Relaxed structures from a DFT study of these cases:
- solid Fe(PH3)(CO)4; molecular crystal, 2 formula units per primitive cell
- gaseous Fe(PH3)(CO)4; 2 formula units per primitive cell

They can include metastable forms, forms that only their symmetry keeps from distorting, and reference structures, such as a clean host or a free molecule. Many lattices were held, and may come from another functional.

The crystal (Fe(PH3)(CO)4), relaxed in rev-vdW-DF2 with the lattice free:
{"group": "Cc", "cell": {"a": 11.747, "b": 6.881, "c": 9.224, "beta": 106.33}, "sites": [["C", "4a", 0.2541, 0.3317, 0.6407], ["C", "4a", 0.2992, 0.1934, 0.4051], ["C", "4a", 0.3728, 0.4118, 0.0504], ["C", "4a", 0.4637, 0.2018, 0.7261], ["Fe", "4a", 0.3769, 0.3305, 0.5657], ["H", "4a", 0.0181, 0.1889, 0.8218], ["H", "4a", 0.1084, 0.001, 0.0075], ["H", "4a", 0.1223, 0.314, 0.0334], ["O", "4a", 0.0197, 0.3843, 0.331], ["O", "4a", 0.173, 0.3334, 0.6898], ["O", "4a", 0.2456, 0.1046, 0.3002], ["O", "4a", 0.3678, 0.2426, 0.0418], ["P", "4a", 0.0359, 0.1688, 0.9791]]}

A free molecule (4 C, 1 Fe, 3 H, 4 O and 1 P atoms), relaxed in rev-vdW-DF2:
13
pbc="F F F"
H -2.22 -1.357 0.681
H -0.484 -1.91 1.83
H -1.496 -0.052 2.234
O 2.197 0.794 1.848
O 2.013 1.59 -2.274
O -1.916 2.105 -0.876
O 0.482 -2.298 -1.833
C 1.442 0.57 0.989
C 1.332 1.052 -1.504
C -1.045 1.363 -0.658
C 0.405 -1.299 -1.237
P -1 -0.79 1.129
Fe 0.292 0.23 -0.329
